Relaxed structures from a DFT study of the (31-44) twin boundary in WC-type WC

They can include metastable forms and reference structures, such as a clean host or a free molecule. Learned potentials proposed many of the starting structures, and made any amorphous part.

One form of the boundary (48 C and 48 W atoms), relaxed in r2SCAN:
96
Lattice="4.0651 0 0 -1.9781 10.2923 0 0 0 24.3769" pbc="T T T"
C 1.23 9.059 0.218
W -0.808 8.239 0.386
C 0.186 1.418 0.666
W 2.216 0.603 0.844
C 1.217 4.091 1.146
W 3.257 3.257 1.299
C 2.265 6.786 1.689
W 0.228 5.962 1.83
C -0.741 9.449 2.227
W 1.281 8.648 2.394
C 2.294 1.813 2.664
W 0.257 0.997 2.845
C -0.774 4.496 3.088
W 1.274 3.653 3.268
C 0.258 7.218 3.652
W 2.294 6.357 3.842
C 1.385 9.866 4.143
W -0.68 9.063 4.514
C 0.354 2.203 4.609
W 2.385 1.348 4.884
C 1.305 4.833 5.065
W -0.746 4.121 5.161
W 0.281 6.62 5.678
C 2.365 7.564 5.881
C 3.115 2.509 6.575
W 1.115 3.267 6.697
C 0.089 10.164 6.679
W 0.065 0.651 6.998
C -0.956 7.368 7.261
W 1.013 8.323 7.492
C 2.006 4.675 8.019
W -0.083 5.509 8.087
C 0.985 2.027 8.456
W 3.014 2.869 8.65
C 2.044 9.725 8.822
W 1.993 0.211 9.023
C 0.945 7.024 9.323
W -1.066 7.828 9.459
C -0.074 4.307 9.94
W 1.942 5.143 10.068
C 2.949 1.624 10.416
W 0.917 2.449 10.6
C -0.069 9.274 10.842
W 1.969 10.089 11.029
C -1.111 6.616 11.339
W 0.912 7.433 11.498
C 1.906 3.914 11.892
W -0.13 4.743 12.049
C 0.857 1.233 12.407
W 2.895 2.054 12.574
C 1.901 8.874 12.854
W -0.129 9.689 13.032
C 0.87 6.201 13.334
W -1.17 7.035 13.488
C -0.178 3.506 13.877
W 1.859 4.33 14.018
C 2.828 0.843 14.416
W 0.806 1.644 14.582
C -0.207 8.48 14.853
W 1.83 9.296 15.033
C 2.861 5.796 15.277
W 0.813 6.639 15.457
C 1.828 3.074 15.841
W -0.207 3.935 16.031
C 0.701 0.426 16.332
W 2.767 1.229 16.702
C 1.733 8.089 16.798
W -0.299 8.944 17.073
C 0.782 5.459 17.253
W 2.833 6.172 17.349
W 1.806 3.673 17.866
C -0.278 2.729 18.07
C -1.028 7.783 18.764
C 1.998 0.128 18.867
W 0.972 7.025 18.886
W 2.022 9.641 19.186
C 3.043 2.924 19.449
W 1.074 1.969 19.681
C 0.081 5.618 20.208
W 2.17 4.784 20.275
C 1.102 8.265 20.645
W -0.927 7.423 20.839
C 0.043 0.567 21.01
W 0.094 10.081 21.212
C 1.142 3.268 21.512
W 3.153 2.465 21.647
C 2.161 5.986 22.128
W 0.145 5.149 22.256
C -0.862 8.668 22.604
W 1.17 7.843 22.788
C 2.156 1.018 23.03
W 0.118 0.203 23.217
C 3.198 3.677 23.528
W 1.175 2.859 23.686
C 0.181 6.379 24.081
W 2.217 5.549 24.237

One form of the boundary (46 C and 46 W atoms), relaxed in r2SCAN:
92
Lattice="4.0651 0 0 -1.9781 10.2923 0 0 0 23.38" pbc="T T T"
C 3.731 0.092 0.188
W -0.283 9.561 0.366
C 0.693 2.765 0.629
W 2.729 1.93 0.793
C 1.741 5.436 1.161
W -0.295 4.621 1.298
C -1.264 8.107 1.733
W 0.761 7.305 1.888
C 1.772 0.482 2.169
W 1.822 9.954 2.351
C 2.767 3.165 2.575
W 0.75 2.321 2.758
C -0.265 5.874 3.137
W 1.772 5.018 3.323
C 0.862 8.528 3.641
W -1.203 7.723 4.007
C -0.167 0.871 4.108
W 1.862 0.014 4.383
W 2.798 2.788 4.649
C 0.784 3.499 4.552
W -0.241 5.283 5.166
C 1.842 6.223 5.372
C 2.591 1.181 6.068
W 0.592 1.939 6.191
C -0.429 8.83 6.175
W 1.63 9.613 6.488
C 2.587 6.03 6.751
W 0.493 6.986 6.982
C 1.483 3.343 7.52
W -0.606 4.174 7.585
C 0.463 0.697 7.947
W 2.492 1.539 8.143
C 1.525 8.39 8.307
W -0.505 9.172 8.506
C 0.426 5.687 8.819
W 2.479 6.49 8.95
C 3.465 2.975 9.443
W 1.42 3.807 9.572
C 2.429 0.294 9.902
W 0.395 1.121 10.089
C -0.587 7.937 10.319
W 1.451 8.757 10.503
C 2.435 5.274 10.842
W 0.392 6.089 10.993
C 1.376 2.583 11.412
W 3.41 3.404 11.567
C -1.644 10.2 11.878
W 2.37 0.731 12.056
C 1.394 7.527 12.319
W -0.643 8.362 12.483
C 0.346 4.856 12.851
W 2.382 5.671 12.988
C 3.351 2.185 13.423
W 1.326 2.988 13.578
C 0.315 9.81 13.859
W 0.265 0.338 14.041
C -0.68 7.127 14.265
W 1.337 7.971 14.448
C 2.352 4.419 14.827
W 0.315 5.275 15.012
C 1.225 1.764 15.331
W 3.29 2.569 15.697
C -1.811 9.421 15.798
W 0.225 10.278 16.073
C 1.303 6.793 16.242
W -0.711 7.505 16.339
W 2.328 5.009 16.856
C 0.245 4.07 17.062
C -0.504 9.111 17.758
C 2.516 1.462 17.865
W 1.495 8.353 17.881
W 0.457 0.679 18.178
C -0.501 4.262 18.441
W 1.594 3.306 18.672
C 0.604 6.949 19.21
W 2.693 6.118 19.275
C 1.624 9.596 19.637
W -0.405 8.753 19.833
C 0.562 1.903 19.997
W 2.592 1.121 20.196
C 1.661 4.605 20.509
W -0.392 3.802 20.64
C -1.379 7.318 21.133
W 0.667 6.486 21.262
C -0.342 9.998 21.592
W 1.692 9.171 21.779
C 2.674 2.356 22.009
W 0.636 1.535 22.193
C -0.348 5.019 22.532
W 1.695 4.203 22.683
C 0.711 7.709 23.102
W -1.323 6.889 23.257

One form of the boundary (46 C and 46 W atoms), relaxed in r2SCAN:
92
Lattice="4.0651 0 0 -1.9781 10.2923 0 0 0 23.8779" pbc="T T T"
C 1.656 3.883 0.175
W -0.379 3.059 0.344
C 2.696 6.565 0.696
W 0.66 5.745 0.853
C -0.329 9.224 1.222
W 1.7 8.413 1.381
C 2.686 1.609 1.655
W 0.647 0.769 1.826
C -0.335 4.289 2.173
W 1.692 3.485 2.326
C 0.747 6.982 2.687
W 2.768 6.152 2.853
C 1.772 9.599 3.23
W -0.261 8.785 3.444
C 0.697 2.045 3.548
W 2.722 1.138 3.792
C 1.756 4.714 4.11
W -0.316 3.926 4.333
W 0.856 6.491 4.829
C -1.187 7.298 4.773
C -0.24 10.046 5.305
C 2.769 2.395 5.427
W 1.836 9.191 5.548
W 0.707 1.623 5.607
W -0.914 5.864 6.734
C 1.202 6.917 6.87
W 2.683 3.124 7.302
C 0.701 2.293 7.419
C 1.647 9.841 7.641
W 1.596 0.323 7.797
C 0.383 7.124 8.083
W 2.496 8.049 8.326
C -0.482 4.576 8.62
W 1.503 5.356 8.843
C 2.56 1.855 9.15
W 0.527 2.708 9.356
C -0.493 9.47 9.626
W 3.538 0.01 9.774
C 2.492 6.799 10.139
W 0.474 7.617 10.28
C 1.488 4.148 10.649
W -0.561 4.96 10.806
C 0.452 1.453 11.148
W 2.487 2.274 11.322
C 1.481 9.081 11.608
W -0.545 9.907 11.788
C 0.431 6.409 12.114
W 2.466 7.234 12.283
C -0.609 3.727 12.635
W 1.427 4.547 12.792
C 2.416 1.068 13.161
W 0.387 1.879 13.32
C -0.599 8.684 13.594
W 1.44 9.523 13.765
C 2.422 6.004 14.112
W 0.395 6.807 14.265
C 1.34 3.311 14.626
W -0.681 4.141 14.792
C 0.315 0.693 15.169
W 2.348 1.507 15.383
C 1.39 8.247 15.487
W -0.635 9.154 15.731
C 0.331 5.578 16.048
W 2.403 6.367 16.272
C 3.274 2.994 16.712
W 1.231 3.801 16.767
C 2.327 0.246 17.244
C -0.682 7.897 17.366
W 0.251 1.101 17.486
W 1.38 8.669 17.545
W 3.001 4.429 18.673
C 0.885 3.376 18.809
W -0.596 7.168 19.241
C 1.386 7.999 19.358
C 0.44 0.451 19.58
W 0.49 9.97 19.736
C 1.704 3.168 20.022
W -0.409 2.243 20.265
C 2.569 5.716 20.558
W 0.584 4.936 20.782
C -0.473 8.438 21.089
W 1.56 7.585 21.295
C 2.58 0.822 21.565
W -1.451 10.282 21.713
C -0.405 3.494 22.078
W 1.613 2.675 22.219
C 0.599 6.145 22.588
W 2.648 5.332 22.745
C 1.635 8.839 23.087
W -0.4 8.018 23.261
C 0.606 1.211 23.547
W 2.632 0.385 23.727

One form of the boundary (94 C and 94 W atoms), relaxed in r2SCAN:
188
Lattice="8.1301 0 0 2.0869 10.2923 0 0 0 24.1748" pbc="T T T"
C 5.267 9.085 0.208
C 9.328 9.087 0.208
W 3.225 8.267 0.377
W 7.292 8.263 0.373
C 8.281 1.446 0.665
C 4.222 1.45 0.661
W 2.186 0.63 0.838
W 6.25 0.631 0.834
C 5.249 4.118 1.149
C 1.179 4.124 1.156
W 3.217 3.292 1.307
W 7.283 3.289 1.311
C 2.225 6.814 1.692
C 6.29 6.809 1.683
W 4.246 6.003 1.846
W 8.314 5.993 1.84
C 3.301 9.476 2.214
C 7.365 9.476 2.208
W 5.314 8.669 2.383
W 9.389 8.673 2.38
C 2.257 1.842 2.651
C 6.323 1.843 2.66
W 0.231 1.01 2.836
W 4.29 1.021 2.827
C 3.254 4.539 3.109
C 7.305 4.534 3.107
W 1.224 3.691 3.283
W 5.291 3.69 3.282
C 4.292 7.248 3.642
C 8.349 7.24 3.612
W 6.246 6.393 3.835
W 2.267 6.408 3.874
C 9.51 9.877 4.144
C 5.441 9.878 4.151
W 7.449 9.089 4.433
W 3.408 9.013 4.518
C 8.456 2.211 4.598
C 4.373 2.251 4.564
W 2.35 1.369 4.829
W 6.417 1.367 4.838
C 1.267 4.911 5.07
C 5.304 4.891 5.138
W 3.28 4.164 5.168
W 7.318 4.208 5.186
W 8.254 6.715 5.638
C 2.331 7.561 5.882
C 3.115 2.462 6.5
C 7.176 2.479 6.507
C 4.133 10.091 6.534
W 1.107 3.224 6.604
W 5.18 3.211 6.61
C 8.214 10.135 6.625
W 4.133 0.593 6.893
W 8.185 0.612 6.905
C 3.187 7.301 7.082
C 7.202 7.363 7.345
W 5.171 8.234 7.324
W 9.171 8.28 7.474
C 6.105 4.64 7.926
C 2.065 4.674 7.851
W 4.07 5.481 7.92
W 8.09 5.49 8.008
C 1.005 1.992 8.354
C 5.054 1.992 8.366
W 3.038 2.842 8.547
W 7.1 2.842 8.561
C 6.091 9.645 8.692
C 2.064 9.687 8.73
W 2.015 0.161 8.903
W 6.064 0.18 8.929
C 5.045 6.992 9.183
C 9.134 6.981 9.263
W 3.047 7.794 9.358
W 7.107 7.79 9.394
C 4.021 4.32 9.804
C 8.102 4.28 9.842
W 1.996 5.122 9.951
W 6.049 5.116 9.97
C 2.973 1.591 10.301
C 7.041 1.596 10.315
W 0.95 2.421 10.495
W 5.012 2.426 10.493
C 4.027 9.242 10.731
C 8.097 9.245 10.75
W 6.058 10.058 10.925
W 10.129 10.062 10.925
C 2.995 6.585 11.24
C 7.059 6.575 11.255
W 5.014 7.4 11.399
W 9.086 7.398 11.412
C 1.947 3.89 11.789
C 6.007 3.887 11.792
W 3.979 4.719 11.947
W 8.042 4.713 11.953
C 0.889 1.205 12.296
C 4.95 1.207 12.295
W 2.925 2.03 12.461
W 6.993 2.025 12.464
C 5.995 8.842 12.748
C 1.936 8.846 12.752
W 3.967 9.661 12.921
W 8.031 9.662 12.925
C 4.968 6.175 13.236
C 9.038 6.168 13.243
W 2.934 7.003 13.398
W 7.001 7 13.395
C 3.928 3.483 13.77
C 7.992 3.479 13.78
W 1.903 4.3 13.928
W 5.971 4.289 13.934
C 2.852 0.816 14.295
C 6.916 0.816 14.301
W 0.828 1.619 14.467
W 4.903 1.624 14.47
C 3.894 8.449 14.748
C 7.96 8.45 14.739
W 5.927 9.271 14.914
W 9.986 9.283 14.923
C 2.912 5.758 15.195
C 6.964 5.753 15.197
W 4.926 6.603 15.369
W 8.993 6.601 15.371
C 5.925 3.044 15.73
C 1.868 3.053 15.699
W 3.972 3.899 15.923
W 7.95 3.884 15.962
C 0.707 0.415 16.231
C 4.776 0.414 16.238
W 2.768 1.203 16.521
W 6.81 1.279 16.605
C 5.844 8.041 16.651
C 1.761 8.081 16.685
W 3.8 8.926 16.926
W 7.867 8.924 16.917
C 4.913 5.401 17.225
C 8.95 5.382 17.157
W 2.899 6.084 17.273
W 6.938 6.128 17.255
W 1.963 3.577 17.725
C 7.887 2.731 17.969
C 6.084 0.201 18.621
C 3.041 7.813 18.595
C 7.102 7.83 18.588
C 2.004 0.157 18.712
W 5.037 7.081 18.697
W 9.11 7.068 18.691
W 2.033 9.68 18.993
W 6.084 9.699 18.98
C 7.03 2.991 19.169
W 5.047 2.058 19.412
C 3.016 2.93 19.433
W 1.046 2.012 19.562
C 8.152 5.619 19.938
W 6.147 4.811 20.008
C 4.112 5.652 20.013
W 2.127 4.802 20.095
C 9.212 8.3 20.442
C 5.163 8.301 20.454
W 3.117 7.45 20.648
W 7.18 7.451 20.634
C 4.126 0.648 20.779
C 8.153 0.606 20.817
W 4.153 10.112 21.016
W 8.202 10.131 20.99
C 1.084 3.311 21.35
C 5.172 3.3 21.27
W 7.17 2.498 21.445
W 3.11 2.502 21.481
C 2.115 6.012 21.93
C 6.196 5.972 21.892
W 8.221 5.171 22.038
W 4.168 5.177 22.057
C 3.176 8.696 22.402
C 7.244 8.701 22.388
W 5.206 7.867 22.58
W 9.268 7.871 22.583
C 2.12 1.047 22.837
C 6.19 1.05 22.819
W 0.088 0.23 23.012
W 4.159 0.234 23.012
C 3.158 3.717 23.343
C 7.222 3.707 23.327
W 1.131 2.894 23.499
W 5.203 2.892 23.486
C 4.21 6.405 23.879
C 8.27 6.403 23.876
W 2.175 5.579 24.041
W 6.238 5.574 24.034

One form of the boundary (48 C and 48 W atoms), relaxed in r2SCAN:
96
Lattice="4.0651 0 0 -1.9781 10.2923 0 0 0 24.4255" pbc="T T T"
W 2.562 6.95 0.08
C 3.571 0.153 0.388
W -0.446 9.628 0.556
C 0.537 2.809 0.886
W 2.576 1.989 1.044
C 1.563 5.496 1.387
W -0.468 4.663 1.55
C -1.446 8.183 1.876
W 0.56 7.362 2.065
C 1.626 0.538 2.391
W 1.665 10.023 2.56
C 2.641 3.206 2.879
W 0.631 2.371 3.038
C -0.452 5.923 3.356
W 1.584 5.06 3.531
C 0.648 8.593 3.782
W -1.455 7.784 4.119
C 3.819 0.914 4.348
W 1.764 0.067 4.674
C 0.585 3.573 4.873
W 2.708 2.692 4.977
C 1.584 6.303 5.296
W -0.419 5.589 5.462
C -0.952 8.614 5.954
W 1.649 4.48 6.542
C 2.622 1.061 6.577
W 0.613 1.862 6.769
C -0.158 8.603 7.125
W 1.762 9.56 7.206
C 2.8 5.957 7.651
W 0.73 6.78 7.798
C 1.609 3.262 8.22
W -0.407 4.135 8.369
C 0.587 0.656 8.593
W 2.621 1.474 8.79
C 1.668 8.295 9.057
W -0.361 9.098 9.232
C 0.63 5.61 9.634
W 2.684 6.433 9.773
C -0.446 2.907 10.153
W 1.594 3.739 10.327
C 2.589 0.247 10.594
W 0.554 1.066 10.778
C -0.415 7.887 11.086
W 1.611 8.7 11.253
C 2.604 5.209 11.613
W 0.573 6.034 11.78
C 1.546 2.514 12.121
W -0.475 3.342 12.293
C -1.484 10.14 12.601
W 2.533 0.664 12.768
C 1.55 7.483 13.099
W -0.489 8.304 13.257
C 0.524 4.796 13.599
W 2.555 5.629 13.762
C 3.533 2.109 14.089
W 1.527 2.93 14.278
C 0.461 9.754 14.604
W 0.422 0.269 14.772
C -0.554 7.087 15.092
W 1.456 7.921 15.251
C 2.539 4.37 15.569
W 0.503 5.232 15.744
C 1.439 1.699 15.994
W 3.542 2.508 16.332
C -1.732 9.378 16.56
W 0.323 10.225 16.886
C 1.502 6.72 17.085
W -0.622 7.6 17.19
C 0.503 3.989 17.509
W 2.506 4.703 17.674
C 3.039 1.678 18.166
W 0.438 5.812 18.755
C -0.535 9.232 18.789
W 1.474 8.43 18.981
C 2.245 1.689 19.338
W 0.325 0.732 19.419
C -0.713 4.336 19.864
W 1.357 3.512 20.011
C 0.478 7.03 20.433
W 2.494 6.157 20.582
C 1.5 9.637 20.806
W -0.534 8.818 21.003
C 0.419 1.997 21.27
W 2.448 1.194 21.445
C 1.457 4.682 21.847
W -0.597 3.859 21.986
C 2.533 7.385 22.365
W 0.493 6.553 22.539
C -0.502 10.045 22.806
W 1.533 9.227 22.991
C 2.502 2.405 23.299
W 0.476 1.592 23.465
C -0.517 5.084 23.826
W 1.514 4.258 23.993
C 0.541 7.779 24.334

The cleaved cell (46 C and 46 W atoms, net moment 0.9 μB), relaxed in r2SCAN with forces of up to 0.20 eV/Å left:
92
Lattice="4.0651 0 0 -1.9781 10.2923 0 0 0 36.38" pbc="T T F"
C 2.721 1.165 6.875
W 0.55 1.97 7.091
C -0.368 8.721 7.334
W 1.534 9.601 7.469
C 2.63 6.009 7.83
W 0.435 6.901 7.948
C 1.446 3.332 8.393
W -0.603 4.17 8.467
C 0.464 0.73 8.791
W 2.509 1.535 8.988
C 1.484 8.341 9.271
W -0.524 9.148 9.427
C 0.43 5.661 9.768
W 2.473 6.473 9.923
C 3.457 2.995 10.313
W 1.412 3.803 10.463
C 2.437 0.305 10.795
W 0.394 1.133 10.975
C -0.585 7.926 11.258
W 1.441 8.756 11.432
C 2.433 5.257 11.772
W 0.389 6.076 11.931
C 1.372 2.578 12.305
W 3.409 3.399 12.466
C -1.644 10.206 12.783
W 2.37 0.733 12.954
C 1.39 7.524 13.245
W -0.645 8.362 13.404
C 0.343 4.846 13.771
W 2.38 5.665 13.911
C 3.349 2.183 14.324
W 1.325 2.985 14.484
C 0.314 9.813 14.768
W 0.265 0.338 14.946
C -0.682 7.125 15.186
W 1.336 7.97 15.368
C 2.35 4.414 15.74
W 0.315 5.273 15.931
C 1.225 1.765 16.236
W 3.291 2.569 16.603
C 2.252 9.424 16.708
W 0.224 10.283 16.983
C 1.303 6.792 17.161
W -0.712 7.506 17.259
W 2.329 5.003 17.771
C 0.245 4.065 17.977
C -0.509 9.121 18.672
C 2.515 1.468 18.781
W 1.493 8.364 18.791
W 0.456 0.687 19.096
C -0.501 4.266 19.358
W 1.594 3.312 19.591
C 0.6 6.956 20.118
W 2.691 6.124 20.183
C 1.62 9.604 20.552
W -0.408 8.762 20.744
C 0.562 1.91 20.918
W 2.592 1.13 21.115
C 1.661 4.614 21.426
W -0.39 3.809 21.557
C -1.386 7.328 22.043
W 0.664 6.493 22.168
C -0.347 10.009 22.506
W 1.687 9.182 22.691
C 2.679 2.364 22.933
W 0.64 1.547 23.118
C -0.342 5.025 23.446
W 1.701 4.211 23.601
C 0.695 7.722 24.006
W 2.734 6.891 24.16
C 3.716 0.108 24.486
W -0.3 9.572 24.653
C 0.706 2.777 24.939
W 2.739 1.952 25.112
C 1.751 5.439 25.449
W -0.279 4.621 25.6
C -1.295 8.112 25.996
W 0.738 7.308 26.163
C 1.745 0.504 26.478
W 1.784 9.97 26.644
C 2.813 3.171 26.954
W 0.767 2.361 27.093
C -0.213 5.837 27.481
W 1.83 5.024 27.599
C 0.736 8.544 27.962
W -1.275 7.715 28.136
W 1.785 0.117 28.524
C 3.829 0.922 28.471
C 0.857 3.571 28.87
W 2.907 2.803 29.007
W -0.159 5.365 29.505
C 2.039 6.164 29.456

The cleaved cell (46 C and 46 W atoms, net moment 0.9 μB), relaxed in r2SCAN with forces of up to 0.20 eV/Å left:
92
Lattice="4.0651 0 0 -1.9781 10.2923 0 0 0 36.38" pbc="T T F"
C 2.763 2.029 6.595
W 0.677 2.005 6.925
C 2.682 6.074 7.598
W 0.497 6.887 7.834
C 1.413 3.397 8.161
W -0.596 4.218 8.231
C 0.595 0.772 8.522
W 2.557 1.575 8.769
C 1.477 8.28 9.114
W -0.537 9.093 9.195
C 0.443 5.673 9.542
W 2.494 6.48 9.732
C 3.46 3.008 10.077
W 1.433 3.813 10.239
C 2.45 0.281 10.525
W 0.424 1.127 10.719
C -0.585 7.95 11.03
W 1.443 8.755 11.199
C 2.445 5.258 11.559
W 0.402 6.078 11.723
C 1.388 2.582 12.063
W -0.638 3.402 12.238
C -1.622 10.217 12.545
W 2.388 0.737 12.716
C 1.402 7.531 13.016
W -0.633 8.37 13.177
C 0.355 4.846 13.546
W 2.395 5.668 13.692
C 3.363 2.185 14.084
W 1.343 2.987 14.254
C 0.328 9.824 14.532
W 0.281 0.345 14.712
C -0.669 7.131 14.959
W 1.349 7.976 15.141
C 2.364 4.417 15.512
W 0.329 5.278 15.708
C 1.238 1.771 16.007
W 3.307 2.574 16.376
C -1.799 9.429 16.474
W 0.239 10.288 16.754
C 1.316 6.797 16.933
W -0.698 7.513 17.033
W 2.342 5.004 17.547
C 0.257 4.066 17.751
C -0.495 9.128 18.443
C 2.527 1.472 18.552
W 1.506 8.368 18.565
W 0.466 0.693 18.868
C -0.488 4.267 19.132
W 1.606 3.316 19.368
C 0.614 6.96 19.887
W 2.705 6.127 19.954
C 1.632 9.61 20.324
W -0.394 8.767 20.516
C 0.572 1.912 20.694
W 2.602 1.134 20.892
C 1.675 4.614 21.2
W -0.378 3.811 21.332
C -1.37 7.332 21.811
W 0.681 6.494 21.937
C -0.336 10.014 22.281
W 1.701 9.187 22.463
C 2.684 2.366 22.713
W 0.645 1.55 22.896
C -0.329 5.024 23.219
W 1.712 4.209 23.377
C 0.719 7.723 23.761
W -1.308 6.895 23.921
C 3.727 0.116 24.266
W -0.282 9.579 24.433
C 0.704 2.771 24.727
W 2.731 1.951 24.893
C 1.763 5.442 25.22
W -0.265 4.617 25.381
C -1.257 8.127 25.742
W 0.777 7.3 25.895
C 1.738 0.498 26.258
W 1.792 9.988 26.431
C 2.799 3.173 26.736
W 0.751 2.349 26.898
C -0.197 5.842 27.232
W 1.824 5.032 27.366
C 0.843 8.517 27.762
W -1.18 7.7 27.883
C 3.77 0.929 28.224
W 1.759 0.101 28.406
C 0.817 3.591 28.735
W 2.839 2.788 28.782
C 1.909 6.245 29.15
W -0.102 5.472 29.282
C -0.972 8.845 29.732
W 0.897 8.044 29.785
